Relaxed structures: amorphous SiO2/HfO2 with an oxide layer of 75% La and 25% Sr

Each slab has the added oxide between SiO2 below and HfO2 above. Learned potentials melted, quenched and relaxed it. DFT then relaxed only its middle, for up to 12 steps.

A slab (Hf24La6O107Si24Sr2), relaxed in r2SCAN:
163
Lattice="10.5 0 0 0 10.5 0 0 0 29" pbc="T T F"
O 7.79 6.24 5.02
O 10.41 6.859 5.01
O 4.939 6.402 5.071
O 6.233 4.165 5.245
O 9.533 4.225 5.35
O 2.525 7.428 5.395
O 0.733 9.463 5.381
O 2.498 0.951 5.56
O 7.831 2.153 5.642
Si 6.339 5.727 5.575
Si 9.263 5.832 5.602
O 10.414 1.648 5.666
Si 0.988 7.881 5.73
O 5.089 1.95 5.804
Si 1.001 0.464 6.008
Si 6.422 2.822 6.112
Si 9.294 2.764 6.076
Si 3.802 6.824 6.187
Si 3.625 1.691 6.471
O 2.949 3.075 6.958
O 3.467 5.588 7.22
O 6.349 5.993 7.182
O 9.305 6.053 7.227
O 4.55 7.909 7.152
O 0.857 7.606 7.333
O 0.977 0.293 7.613
O 1.061 4.887 7.569
O 3.947 0.714 7.705
O 9.174 3.035 7.699
O 6.599 3.22 7.699
O 7.126 8.416 7.656
Si 2.572 4.368 7.832
Si 5.906 7.375 7.887
Si 0.24 6.236 7.962
O 9.079 9.995 8.345
O 6.504 0.295 8.45
Si 7.905 3.385 8.676
Si 7.565 9.588 8.675
Si 0.072 10.386 8.919
Si 4.96 0.565 8.965
O 2.872 4.089 9.37
O 7.989 4.843 9.38
O 5.699 7.05 9.42
O 0.377 6.553 9.543
O 0.63 9.127 9.729
O 4.427 9.74 9.737
O 7.717 2.328 9.905
O 5.099 1.85 9.964
O 10.444 1.008 10.116
O 7.377 8.975 10.239
Si 1.005 7.746 10.488
O 2.66 7.841 10.596
Si 6.413 7.703 10.701
Si 6.369 2.375 10.873
Si 2.462 3.728 10.896
O 2.131 2.126 11.031
Si 7.591 4.979 10.953
Si 3.827 8.925 11.004
O 6.312 4.001 11.246
O 1.013 4.479 11.152
O 7.279 6.52 11.36
Si 0.771 1.408 11.512
O 5.099 8.021 11.591
O 8.831 4.504 11.834
O 3.545 4.184 11.936
O 0.361 7.597 11.944
O 6.589 1.464 12.157
Si 10.362 4.162 12.225
O 3.468 9.898 12.2
O 10.331 2.51 12.354
Sr 8.615 10.323 12.394
O 0.856 0.174 12.514
La 4.279 5.919 13.176
O 6.743 9.205 13.456
O 0.039 4.927 13.626
O 2.413 7.469 13.755
Hf 2.224 9.474 13.759
Hf 0.271 7.037 13.96
O 8.823 7.714 14.015
O 6.304 6.577 14.123
La 5.732 0.83 14.319
Si 7.197 7.886 14.277
O 8.082 0.875 14.624
O 0.473 9.034 14.661
La 8.728 3.2 15.067
O 3.969 4.985 15.145
O 3.424 9.947 15.189
O 6.517 3.15 15.258
O 0.845 6.455 15.82
O 4.208 1.902 15.906
O 7.146 8.296 15.904
La 9.249 9.792 15.962
O 8.686 5.442 16.171
O 10.124 1.575 16.288
Hf 4.888 3.7 16.33
Sr 3.13 6.806 16.631
Hf 7.379 6.667 17.127
La 3.215 0.425 17.417
O 5.812 5.483 17.352
Hf 10.298 5.986 17.393
O 9.351 7.891 17.596
O 10.486 3.965 17.838
O 3.311 4.545 17.787
O 2.172 8.855 17.93
Hf 10.177 1.832 18.162
O 5.302 3.029 18.356
O 9.195 10.493 18.402
O 5.164 10.332 18.57
O 1.63 2.03 18.654
O 8.609 5.856 18.739
O 8.385 2.547 18.832
O 1.351 6.213 18.809
O 6.933 7.805 18.755
Hf 1.849 4.047 19.111
Hf 4.979 4.963 19.21
O 4.276 6.94 19.226
Hf 8.771 8.815 19.384
Hf 1.923 8.051 19.684
Hf 5.319 8.659 19.716
La 6.289 1.627 19.778
Hf 8.748 4.247 19.761
O 0.129 8.895 20.167
O 3.46 4.269 20.313
O 6.773 4.327 20.268
O 3.443 9.28 20.327
O 7.092 9.701 20.335
O 0.138 4.185 20.354
O 1.786 2.847 21.93
O 5.284 2.845 21.93
O 8.784 2.846 21.931
O 1.783 8.096 21.931
O 5.285 8.096 21.933
O 8.784 8.096 21.933
O 1.786 0.121 22.126
O 5.287 0.12 22.125
O 8.784 0.12 22.13
O 1.788 5.372 22.123
O 5.284 5.371 22.126
O 8.786 5.369 22.129
Hf 0.036 4.257 22.414
Hf 3.536 4.257 22.415
Hf 7.034 4.258 22.415
Hf 0.035 9.507 22.417
Hf 3.535 9.508 22.415
Hf 7.035 9.507 22.419
Hf 1.786 1.593 23.513
Hf 5.286 1.592 23.513
Hf 8.785 1.592 23.515
Hf 1.787 6.841 23.513
Hf 5.285 6.842 23.515
Hf 8.786 6.842 23.515
O 0.036 0.444 23.94
O 3.537 0.445 23.939
O 7.034 0.445 23.944
O 0.036 2.883 23.884
O 3.535 2.885 23.886
O 7.031 2.884 23.885
O 0.038 5.692 23.939
O 3.536 5.694 23.942
O 7.034 5.695 23.939
O 0.035 8.132 23.888
O 3.531 8.135 23.885
O 7.035 8.134 23.891

A slab (Hf24La6O107Si24Sr2), relaxed in r2SCAN:
163
Lattice="10.5 0 0 0 10.5 0 0 0 29" pbc="T T F"
O 8.519 3.264 5.133
O 7.074 5.351 5.062
O 4.987 6.878 5.222
O 9.658 9.838 5.254
O 0.181 1.954 5.402
O 0.359 4.674 5.414
O 10.15 7.222 5.425
O 5.812 2.971 5.5
O 3.707 4.437 5.537
O 2.232 6.563 5.492
O 7.643 7.976 5.503
Si 7.146 3.866 5.731
Si 6.57 6.749 5.713
Si 9.993 3.36 5.825
Si 3.713 6.039 5.885
Si 9.18 8.419 5.929
Si 0.732 6.16 5.993
Si 0.029 0.477 6.053
O 3.584 1.677 6.145
Si 4.358 3.107 6.234
O 1.559 10.446 6.261
Si 2.772 0.63 7.104
O 6.54 6.491 7.301
O 9.819 3.483 7.436
O 7.267 3.893 7.355
O 9.779 0.637 7.498
O 3.912 6.239 7.489
O 9.44 8.628 7.548
O 0.684 6.24 7.623
O 3.672 9.899 7.705
O 4.418 3.445 7.804
O 2.139 1.494 8.332
Si 8.556 4.02 8.31
Si 5.299 6.483 8.313
O 8.817 5.601 8.633
Si 9.726 9.904 8.574
O 5.368 8.073 8.809
Si 10.269 6.364 9.013
Si 4.353 9.339 9.056
Si 4.372 4.069 9.284
O 5.522 5.253 9.348
O 0.651 10.086 9.388
O 8.445 10.087 9.55
O 4.828 0.283 9.679
Si 1.335 1.033 9.677
O 8.354 3.146 9.65
O 3.034 4.863 9.673
O 9.82 7.64 9.824
O 0.605 5.459 10.136
O 3.395 8.65 10.164
O 0.172 1.974 10.285
O 4.584 2.859 10.352
Si 4.162 1.335 10.72
O 2.527 1.113 10.819
Si 9.214 2.524 10.876
Si 2.035 5.365 10.855
Si 8.097 10.187 11.128
Sr 7.912 6.979 11.28
O 6.517 9.731 11.348
O 8.393 1.245 11.534
Si 3.871 7.773 11.46
O 2.553 6.771 11.638
O 5.097 6.754 11.606
O 9.593 3.498 12.05
O 2.191 4.308 12.053
O 4.745 1.016 12.204
O 8.85 9.216 12.153
O 4.235 8.95 12.592
Si 5.457 10.069 12.565
La 0.944 2.713 13.182
La 4.154 5.279 13.432
O 8.163 6.16 13.627
O 6.249 10.218 13.939
O 6.191 4.148 14.063
La 8.795 10.147 14.375
O 2.879 3.112 14.573
Si 6.995 5.49 14.584
O 5.741 6.541 14.642
O 10.225 3.89 14.771
O 2.034 5.595 14.885
La 10.089 6.311 15.025
O 0.089 1.143 15.139
O 10.428 8.579 15.287
O 7.844 1.872 15.443
La 5.505 2.122 15.507
Si 2.507 4.254 15.688
Sr 5.585 8.625 15.723
O 7.814 5.277 16.01
Hf 9.525 2.584 16.055
O 4.42 0.253 16.166
O 4.016 4.536 16.274
O 7.911 9.527 16.35
O 1.512 3.829 16.899
La 0.934 9.985 16.889
O 2.901 8.847 17.605
O 9.426 1.119 17.794
O 9.455 3.801 17.796
O 2.484 1.106 17.93
O 6.061 1.315 17.902
O 6.088 3.952 17.878
O 9.632 6.38 17.852
O 6.011 6.526 17.913
Hf 7.74 5.128 18.134
Hf 4.42 5.199 18.143
O 2.486 6.104 18.071
O 5.9 9.259 18.055
Hf 7.626 10.436 18.057
Hf 4.166 10.407 18.152
Hf 0.708 5.072 18.317
O 0.648 8.739 18.992
O 4.025 3.607 19.303
Hf 2.521 7.764 19.343
O 8.008 8.901 19.337
Hf 2.408 2.259 19.517
Hf 9.508 2.353 19.473
Hf 6.014 2.576 19.46
Hf 9.564 7.651 19.508
Hf 5.962 7.828 19.489
O 0.818 3.609 19.603
O 7.8 3.653 19.645
O 4.164 8.902 19.776
O 4.27 1.148 19.919
O 7.752 1.134 19.911
O 4.328 6.394 19.893
O 7.769 6.369 19.861
O 0.687 1.146 20.001
O 0.733 6.348 19.977
O 2.501 2.279 21.589
O 6.006 2.276 21.589
O 9.503 2.279 21.592
O 2.5 7.53 21.591
O 6.005 7.526 21.586
O 9.506 7.527 21.586
O 2.504 5 21.785
O 6.004 4.999 21.779
O 9.504 4.999 21.788
O 6.005 10.248 21.782
O 2.503 10.252 21.788
O 9.503 10.25 21.783
Hf 0.752 0.866 22.075
Hf 4.254 0.864 22.071
Hf 7.754 0.866 22.073
Hf 0.754 6.116 22.074
Hf 4.254 6.114 22.07
Hf 7.754 6.114 22.069
Hf 2.504 3.528 23.174
Hf 6.003 3.528 23.172
Hf 9.503 3.528 23.178
Hf 2.502 8.778 23.176
Hf 6.004 8.777 23.172
Hf 9.503 8.777 23.172
O 0.753 2.233 23.549
O 4.253 2.231 23.543
O 7.754 2.233 23.548
O 0.751 7.483 23.549
O 4.255 7.481 23.544
O 7.755 7.482 23.542
O 0.754 4.676 23.602
O 4.255 4.673 23.597
O 7.75 4.676 23.599
O 0.751 9.926 23.6
O 4.254 9.923 23.598
O 7.752 9.925 23.599

A slab (Hf24La6O107Si24Sr2), relaxed in r2SCAN:
163
Lattice="10.5 0 0 0 10.5 0 0 0 29" pbc="T T F"
O 1.726 0.815 5.126
O 8.563 4.352 5.18
O 9.904 9.843 5.247
O 4.494 1.259 5.325
O 8.873 7.211 5.259
O 7.326 1.817 5.45
O 9.898 2.016 5.484
O 2.766 3.223 5.507
O 5.592 3.574 5.731
Si 0.227 0.651 5.788
Si 2.967 1.622 5.818
Si 8.208 5.837 5.836
O 6.58 5.995 5.788
Si 8.563 2.838 5.865
Si 5.797 2.002 5.993
O 1.761 5.754 6.012
Si 9.53 8.482 6.075
Si 2.728 4.519 6.461
Si 5.654 4.928 6.597
O 0.451 7.987 6.629
O 4.114 5.325 6.722
Si 1.43 6.865 7.163
O 8.553 8.902 7.288
O 0.432 0.506 7.404
O 2.876 1.287 7.412
O 8.64 5.703 7.406
O 8.455 3.114 7.479
O 5.712 1.647 7.564
O 4.433 9.726 7.572
O 2.737 7.598 7.793
O 2.188 3.916 7.876
O 6.353 4.644 8.043
Si 7.969 4.474 8.253
Si 1.719 0.686 8.387
O 0.811 6.047 8.415
Si 5.329 0.293 8.464
Si 3.398 8.867 8.47
O 6.681 10.021 8.706
Si 8.082 9.222 8.785
O 2.112 9.719 8.911
Si 1.295 4.635 9.061
O 1.821 1.684 9.638
Sr 4.143 3.058 9.584
O 0.003 3.897 9.574
O 7.661 7.859 9.632
O 9.259 9.96 9.566
O 4.625 0.829 9.78
O 8.078 4.185 9.836
O 4.242 8.467 9.753
O 2.349 4.647 10.312
O 9.337 1.819 10.517
Si 9.329 3.406 10.569
Si 9.759 0.296 10.875
Si 6.957 7.905 11.127
O 2.778 6.945 11.19
O 5.554 7.057 11.312
Si 4.125 7.879 11.255
O 0.691 10.245 11.281
O 6.559 9.469 11.397
La 2.905 0.499 11.743
Si 2.216 5.544 11.72
O 0.596 5.685 11.97
O 9.358 3.847 12.119
O 8.023 7.474 12.243
O 8.883 10.359 12.174
Sr 10.49 8.148 12.416
O 3.759 8.934 12.374
O 6.722 1.311 12.606
O 4.316 2.513 12.632
Si 7.308 10.304 12.578
O 3.025 4.976 12.94
Si 10.128 4.885 13.097
Si 5.438 1.758 13.536
O 1.76 1.131 13.655
O 9.246 5.967 13.902
O 7.259 9.539 13.978
O 4.716 0.482 14.166
O 1.528 7.368 14.155
O 0.527 4.345 14.306
Hf 7.727 7.512 14.359
La 2.592 3.058 14.522
O 5.752 7.377 14.472
La 3.677 6.608 14.737
O 6.143 2.592 14.803
O 9.697 8.259 14.834
Hf 0.321 6.47 15.449
La 1.459 10.141 15.403
O 4.447 4.435 15.589
O 7.167 4.911 15.663
Si 5.917 3.858 15.82
La 5.489 9.536 15.804
O 7.483 8.334 16.223
O 3.308 8.653 16.183
O 2.848 1.527 16.267
O 1.945 5.586 16.328
O 9.764 0.107 16.358
O 9.226 6.409 16.882
O 0.797 8.012 16.948
Hf 9.279 8.712 16.92
La 8.289 1.654 17.333
O 6.264 3.404 17.408
O 6.572 0.191 17.576
Hf 7.686 5.376 17.561
O 1.177 3.234 17.83
O 6.193 6.654 17.755
O 1.71 10.404 17.982
Hf 2.516 8.441 18.124
Hf 2.641 1.761 18.201
Hf 2.305 4.989 18.201
O 8.866 3.962 18.442
O 3.711 3.686 18.586
O 3.379 6.63 18.721
O 4.408 8.991 18.719
O 9.27 9.242 18.817
O 9.57 1.474 19.143
O 4.354 1.346 19.153
Hf 5.507 3.212 19.404
Hf 5.321 7.083 19.401
Hf 5.778 10.372 19.373
Hf 10.45 3.281 19.471
Hf 0.24 10.296 19.503
O 1.199 4.952 19.828
O 6.337 5.078 19.785
O 1.437 1.664 19.936
O 6.765 1.694 19.884
O 6.594 8.568 19.949
O 1.526 8.704 19.89
O 0.16 3.347 21.552
O 5.41 3.347 21.558
O 0.158 6.849 21.553
O 5.408 6.85 21.558
O 0.158 10.347 21.553
O 5.406 10.348 21.559
O 2.689 3.348 21.752
O 7.937 3.349 21.755
O 2.687 6.848 21.752
O 7.935 6.851 21.756
O 2.685 10.348 21.753
O 7.935 10.349 21.756
Hf 1.575 1.598 22.036
Hf 6.824 1.599 22.044
Hf 1.576 5.096 22.037
Hf 6.825 5.099 22.042
Hf 1.573 8.598 22.037
Hf 6.822 8.6 22.045
Hf 4.16 3.347 23.142
Hf 9.413 3.348 23.14
Hf 4.158 6.847 23.142
Hf 9.411 6.849 23.14
Hf 4.157 10.348 23.143
Hf 9.411 10.348 23.14
O 0.206 1.599 23.508
O 5.455 1.598 23.515
O 0.207 5.096 23.508
O 5.455 5.097 23.512
O 0.206 8.599 23.511
O 5.454 8.598 23.517
O 3.013 1.599 23.565
O 8.266 1.599 23.568
O 3.014 5.098 23.566
O 8.267 5.101 23.567
O 3.013 8.598 23.564
O 8.266 8.6 23.569

A slab (Hf24La6O107Si24Sr2), relaxed in r2SCAN:
163
Lattice="10.5 0 0 0 10.5 0 0 0 29" pbc="T T F"
O 9.453 1.031 5.071
O 2.692 1.472 5.083
O 0.976 9.902 5.063
O 3.265 4.152 5.306
O 4.354 6.725 5.329
O 9.105 8.671 5.27
O 3.424 9.337 5.256
O 8.498 3.562 5.452
Si 9.963 10.041 5.582
O 0.69 3.065 5.701
O 5.934 4.643 5.741
Si 2.359 10.477 5.678
Si 2.338 2.895 5.833
O 8.193 6.123 5.796
Si 9.647 2.476 5.866
Si 4.397 5.188 5.944
Si 4.208 8.184 6.076
Si 7.524 4.675 6.181
Si 8.807 7.499 6.403
O 5.645 8.907 6.354
O 9.979 10.101 7.204
O 2.252 0.192 7.31
O 10.143 7.243 7.266
O 9.347 2.107 7.429
O 2.799 2.696 7.39
O 3.351 7.867 7.429
O 3.961 5.355 7.512
O 7.769 8.031 7.51
Si 6.704 9.219 7.539
O 7.481 0.161 7.556
O 7.533 4.379 7.767
Si 9.003 0.622 7.986
Si 2.952 1.328 8.255
Si 3.072 6.487 8.264
O 1.5 6.109 8.398
O 4.458 0.77 8.518
Si 10.494 6.664 8.734
O 5.965 9.291 8.986
Si 7.88 4.899 9.227
O 9.387 5.538 9.214
O 6.655 5.91 9.54
O 9.161 0.44 9.567
Si 5.351 0.136 9.7
O 2.2 1.531 9.652
O 3.901 6.694 9.686
O 6.397 1.375 10.038
O 0.064 7.71 9.966
O 7.903 3.641 10.281
Si 5.358 6.352 10.398
Si 7.133 2.377 11.036
O 4.496 10.209 10.958
Si 8.725 0.042 11.075
Si 2.449 2.109 11.172
O 3.99 2.691 11.216
O 4.893 5.14 11.35
O 5.836 7.548 11.347
O 7.389 9.664 11.29
O 1.463 3.296 11.51
Si 10.043 8.006 11.512
O 8.379 1.527 11.725
O 8.529 7.385 11.655
O 9.922 9.649 11.707
Si 7.149 8.22 12.072
O 2.435 0.796 12.156
O 6.298 3.074 12.229
Si 4.774 3.724 12.179
Sr 9.865 3.555 12.26
Si 3.687 10.232 12.39
La 2.696 6.43 12.565
O 0.548 7.395 12.582
O 3.208 8.715 12.703
O 4.098 4.195 13.53
O 4.617 0.274 13.581
O 6.921 8.311 13.622
O 10.126 2.025 14.23
O 0.042 4.619 14.254
O 2.911 6.819 14.67
Si 0.446 3.23 15.013
La 1.149 8.569 15.1
La 4.971 8.569 15.066
O 2.019 3.051 15.351
La 3.85 1.352 15.592
O 2.894 9.762 15.654
La 3.716 4.93 15.873
La 8.734 1.134 16.035
Sr 8.795 5.466 16.003
O 5.525 6.582 16.231
O 5.862 10.371 16.245
O 5.304 3.213 16.262
O 10.077 3.239 16.419
O 0.038 7.01 16.435
O 10.279 10.065 16.42
O 7.167 1.548 18.007
O 1.89 4.961 17.991
O 7.138 4.966 18.014
O 4.496 8.501 17.967
O 4.533 1.421 18.053
O 1.813 1.518 18.063
O 4.556 4.976 18.126
O 7.072 8.448 18.066
O 1.585 8.502 18.144
O 9.783 1.504 18.167
Hf 5.709 3.205 18.245
O 9.831 4.978 18.215
Hf 5.704 6.756 18.238
Hf 0.599 6.616 18.294
Hf 5.713 10.186 18.251
Hf 0.594 10.355 18.291
Hf 0.423 3.236 18.424
O 9.501 6.993 19.495
O 9.498 10.003 19.497
Hf 3.161 1.464 19.632
Hf 8.347 1.494 19.649
Hf 8.341 4.989 19.628
Hf 3.117 8.491 19.589
Hf 3.16 4.974 19.654
Hf 8.204 8.48 19.697
O 4.269 3.201 19.803
O 4.247 6.773 19.78
O 4.243 10.196 19.821
O 9.507 3.225 19.903
O 7.004 3.231 20.039
O 6.972 10.29 20.048
O 1.728 3.265 20.065
O 1.748 6.678 20.076
O 6.98 6.68 20.074
O 1.724 10.284 20.078
O 2.869 1.488 21.749
O 2.869 4.981 21.747
O 2.867 8.486 21.744
O 8.116 8.485 21.75
O 8.12 1.487 21.751
O 8.118 4.984 21.752
O 0.341 1.49 21.945
O 5.591 1.482 21.939
O 0.339 4.985 21.943
O 5.59 4.979 21.944
O 0.339 8.486 21.945
O 5.589 8.481 21.941
Hf 1.458 3.238 22.233
Hf 6.708 3.232 22.232
Hf 1.453 6.735 22.229
Hf 6.704 6.731 22.232
Hf 1.455 10.237 22.231
Hf 6.706 10.233 22.231
Hf 4.123 1.481 23.332
Hf 9.372 1.487 23.336
Hf 4.12 4.979 23.333
Hf 9.371 4.984 23.336
Hf 4.118 8.48 23.33
Hf 9.368 8.484 23.335
O 2.828 3.236 23.708
O 8.077 3.235 23.709
O 2.824 6.736 23.7
O 8.073 6.738 23.707
O 2.825 10.232 23.704
O 8.074 10.235 23.707
O 0.02 3.238 23.762
O 5.27 3.228 23.758
O 0.016 6.734 23.758
O 5.265 6.729 23.756
O 0.016 10.237 23.756
O 5.267 10.231 23.754

A slab (Hf24La6O107Si24Sr2), relaxed in r2SCAN:
163
Lattice="10.5 0 0 0 10.5 0 0 0 29" pbc="T T F"
O 9.097 1.572 5.015
O 8.231 4.339 5.104
O 7.171 6.848 5.105
O 8.261 9.441 5.161
O 0.413 10.182 5.404
Si 9.341 0.075 5.666
Si 8.939 3.014 5.807
O 5.529 4.785 5.776
Si 7.1 5.345 5.785
Si 7.196 8.347 5.793
O 5.653 8.899 5.811
O 3.192 10.084 5.756
O 5.599 0.946 5.989
O 2.897 3.779 6.228
O 10.487 3.394 6.318
Si 4.717 10.113 6.376
Si 1.708 10.411 6.388
O 1.726 1.472 6.827
O 7.702 2.66 6.831
Si 4.393 4.19 6.834
Si 1.526 3.075 6.892
Si 6.295 1.896 7.128
O 9.164 0.213 7.284
O 7.541 5.536 7.345
O 7.702 8.119 7.322
O 5.116 2.912 7.53
O 1.435 9.415 7.644
O 4.487 10.1 7.985
O 4.138 5.215 8.067
O 6.744 0.899 8.319
Si 7.386 6.855 8.289
O 1.603 3.578 8.425
Si 8.28 0.438 8.604
O 3.3 7.544 8.641
O 5.848 6.997 8.788
Si 2.139 8.663 8.921
Si 4.375 6.415 9.049
O 9.03 1.599 9.479
O 9.747 4.735 9.642
O 8.235 6.821 9.635
O 8.084 9.692 9.624
Si 4.366 10.266 9.597
Si 0.771 4.085 9.726
O 1.001 7.853 9.704
O 2.874 9.724 9.899
O 4.476 1.263 10.151
O 1.625 5.313 10.359
O 5.526 9.386 10.385
O 0.545 2.737 10.556
O 4.347 5.81 10.57
Si 9.028 5.83 10.624
Si 7.032 9.947 10.845
Si 9.634 2.015 10.93
O 5.57 3.47 10.94
Si 1.166 6.782 10.923
O 6.898 1.045 11.082
Si 5.492 1.873 11.284
O 10.14 6.653 11.453
Si 4.478 4.489 11.598
O 9.963 0.676 11.823
O 7.972 5.354 11.782
O 8.79 2.979 11.906
O 3.218 3.524 12.017
O 2.151 7.267 12.068
O 7.44 9.138 12.154
La 6.022 7.264 12.446
O 1.834 10.208 12.554
O 5.075 1.611 12.791
Si 0.676 0.741 12.918
Si 8.517 4.225 12.944
O 5.027 5.246 12.894
O 1.09 2.317 12.997
Si 2.471 3.049 13.418
Hf 2.57 8.603 13.491
O 4.503 8.711 13.467
O 9.819 4.815 13.675
O 7.415 3.827 14.051
Sr 8.65 9.389 14.238
O 2.483 4.397 14.29
O 0.126 0.317 14.407
O 7.265 7.169 14.439
O 2.949 1.966 14.585
La 4.862 0.454 14.691
O 2.098 7.417 15.03
Sr 4.904 4.44 15.078
O 2.651 9.878 15.27
La 0.802 5.377 15.353
Hf 1.386 1.169 15.896
O 7.38 0.112 15.992
O 0.119 2.617 16.028
O 5.463 2.315 16.137
La 8.166 2.823 16.054
O 9.436 8 16.134
Hf 7.889 6.56 16.16
O 9.248 5.121 16.563
Hf 3.14 8.406 16.62
O 6.595 5.086 16.742
O 4.222 6.739 16.698
O 4.887 9.515 16.698
O 2.901 1.239 17.366
O 0.616 0.038 17.587
O 6.798 7.597 17.632
Hf 6.569 9.837 17.629
O 1.467 7.539 17.673
Hf 10.236 8.625 17.808
Hf 4.685 2.086 17.929
O 1.639 4.284 17.922
Hf 5.359 5.924 18.109
O 4.546 4.06 18.251
O 8.57 2.835 18.381
O 6.241 1.066 18.604
O 8.53 9.491 18.555
O 3.158 9.223 18.715
La 9.984 4.608 18.757
O 9.402 7.03 18.849
Hf 2.064 0.589 19.195
Hf 2.796 4.256 19.442
O 3.708 6.162 19.42
Hf 2.288 7.587 19.544
La 8.945 1.056 19.566
O 3.383 2.202 19.623
Hf 7.625 7.671 19.574
O 6.493 6.014 19.84
O 0.684 2.025 19.889
O 6.342 9.147 19.911
O 0.878 9.272 19.936
O 1.203 5.779 20.033
O 2.294 0.545 21.586
O 7.546 0.552 21.593
O 2.297 4.048 21.588
O 7.547 4.042 21.593
O 2.296 7.546 21.591
O 7.546 7.547 21.592
O 5.019 0.548 21.782
O 10.267 0.546 21.782
O 5.019 4.046 21.786
O 10.269 4.048 21.784
O 5.02 7.546 21.787
O 10.267 7.547 21.785
Hf 0.883 2.297 22.068
Hf 6.136 2.297 22.078
Hf 0.884 5.798 22.074
Hf 6.133 5.796 22.076
Hf 0.884 9.297 22.072
Hf 6.133 9.298 22.073
Hf 3.547 0.545 23.172
Hf 8.799 0.546 23.177
Hf 3.547 4.045 23.174
Hf 8.799 4.045 23.177
Hf 3.548 7.545 23.175
Hf 8.798 7.546 23.176
O 2.253 2.297 23.541
O 2.253 5.797 23.549
O 7.504 5.798 23.549
O 2.253 9.301 23.547
O 7.503 9.3 23.547
O 4.694 2.294 23.6
O 7.504 2.3 23.556
O 9.947 2.295 23.597
O 4.694 5.795 23.6
O 9.945 5.796 23.6
O 4.694 9.296 23.598
O 9.945 9.297 23.6

A slab (Hf24La6O107Si24Sr2), relaxed in r2SCAN:
163
Lattice="10.5 0 0 0 10.5 0 0 0 29" pbc="T T F"
O 8.244 7.063 5.047
O 8.393 4.509 5.057
O 7.973 9.884 5.131
O 0.347 5.81 5.268
O 7.394 2.097 5.399
O 5.726 4.216 5.532
O 3.001 4.612 5.561
Si 9.213 5.822 5.583
O 9.852 1.128 5.735
Si 7.237 3.66 5.835
Si 8.248 0.815 5.907
Si 8.273 8.459 5.888
O 0.649 3.451 5.978
Si 1.443 4.853 6.071
O 4.195 2.248 6.168
Si 4.308 3.884 6.255
O 9.821 8.393 6.325
Si 0.405 1.994 6.615
O 1.873 1.411 6.866
O 1.326 9.439 7.135
O 9.158 5.789 7.21
Si 3.43 1.327 7.255
O 7.431 8.527 7.303
O 7.485 3.846 7.448
O 3.8 10.243 7.36
O 7.784 0.582 7.461
O 1.698 5.361 7.602
Si 0.031 8.687 7.728
O 4.382 4.26 7.859
O 3.086 7.684 7.922
O 10.147 2.132 8.011
Si 2.68 9.255 7.983
Si 8.338 4.94 8.306
Si 7.905 9.722 8.342
Si 1.965 6.646 8.541
O 0.535 7.417 8.598
O 3.798 1.893 8.728
O 9.495 9.501 8.672
O 7.429 6.012 9.067
Si 9.561 2.591 9.41
Si 4.51 3.461 9.354
O 9.317 4.213 9.387
O 2.576 9.553 9.593
O 8.132 1.931 9.723
O 6.982 9.757 9.657
O 5.393 4.723 10.047
O 2.37 6.157 10.018
O 5.546 2.34 10.228
Si 6.284 6.019 10.206
O 5.445 7.364 10.319
O 3.14 3.636 10.356
O 0.112 2.238 10.58
Sr 3.342 1.064 10.888
Si 7.028 2.208 10.887
Si 2.455 4.898 11.146
Si 6.539 9.853 11.211
La 3.557 7.988 11.259
O 7.209 6.035 11.612
O 4.98 9.827 11.588
O 7.045 0.808 11.793
O 1.027 4.682 11.789
O 10.238 10.398 11.846
O 7.532 3.317 11.9
Si 0.157 1.425 11.985
O 7.398 8.736 12.066
O 3.488 5.595 12.197
O 1.683 1.566 12.609
La 9.331 4.655 12.612
Si 7.252 7.228 12.712
O 9.861 2.223 13.184
O 8.655 7.02 13.509
O 6.029 7.165 13.744
O 3.374 8.03 13.715
La 9.458 9.322 13.653
Sr 7.383 2.181 14.183
O 5.062 3.276 14.239
La 4.428 5.473 14.254
Hf 1.141 2.041 14.528
O 8.134 4.446 14.588
O 0.737 8.144 14.737
Si 2.307 7.861 14.915
O 7.474 9.95 14.927
O 0.326 0.289 14.964
O 0.855 3.975 14.97
O 3.004 1.836 15.12
La 5.14 9.238 15.256
Si 4.497 2.36 15.471
O 2.509 6.333 15.487
O 5.538 1.147 15.697
La 7.829 6.117 15.931
O 2.752 9.045 15.971
O 8.835 1.63 16.379
Hf 1.033 5.215 16.476
O 5.689 7.245 16.462
Hf 0.846 9.633 16.566
O 4.4 3.46 16.709
O 9.335 9.037 16.831
Hf 7.912 10.393 16.817
O 9.978 6.329 16.877
O 1.281 0.857 17.444
O 0.033 3.81 17.642
O 6.191 9.562 17.612
O 1.046 8.129 17.922
O 7.657 4.072 17.977
O 3.898 0.732 18.12
Hf 8.912 2.581 18.107
O 2.293 4.945 18.107
O 7.694 6.933 18.372
O 3.751 7.593 18.455
Hf 5.696 7.687 18.484
O 7.501 1.119 18.551
Hf 4.065 3.929 18.565
Si 2.379 0.974 18.654
Hf 9.688 7.522 18.686
O 5.349 5.438 18.892
Hf 5.614 0.572 19.132
O 2.318 2.562 19.169
Hf 0.891 4.154 19.42
O 9.706 9.452 19.41
Hf 2.316 8.201 19.503
O 5.065 2.545 19.625
Hf 7.39 5.152 19.624
O 2.054 10.163 19.575
O 9.472 5.54 19.669
O 10.155 2.552 19.791
O 1.06 6.622 19.971
O 5.276 9.301 20.045
O 6.504 6.799 20.699
O 8.889 7.755 20.969
O 8.205 3.832 21.062
O 3.223 4.246 21.26
Hf 9.648 9.776 21.334
O 3.24 0.867 21.419
O 5.853 0.865 21.369
O 8.56 0.969 21.397
O 5.751 4.311 21.378
O 3.29 7.716 21.384
O 0.469 4.339 21.602
Hf 10.299 6.335 21.585
Hf 4.73 2.593 21.755
Hf 4.836 6.126 21.785
O 0.54 0.68 21.927
Hf 9.898 2.537 21.862
O 0.562 8.284 22.132
Hf 4.637 9.806 22.098
Hf 7.411 7.548 22.457
O 5.436 8.074 22.587
Hf 7.322 4.239 22.78
O 8.715 5.972 22.793
Hf 7.19 0.926 22.933
Hf 2.016 4.342 22.905
O 8.15 9.447 22.896
Hf 2.256 7.689 23.042
Hf 2.116 1.062 23.066
O 3.363 2.663 23.296
O 6.084 2.678 23.263
O 6.285 5.913 23.283
O 3.441 5.954 23.304
O 0.987 6.097 23.346
O 8.559 2.596 23.415
O 0.885 2.672 23.467
O 2.817 9.643 23.49
O 5.574 10.483 23.673
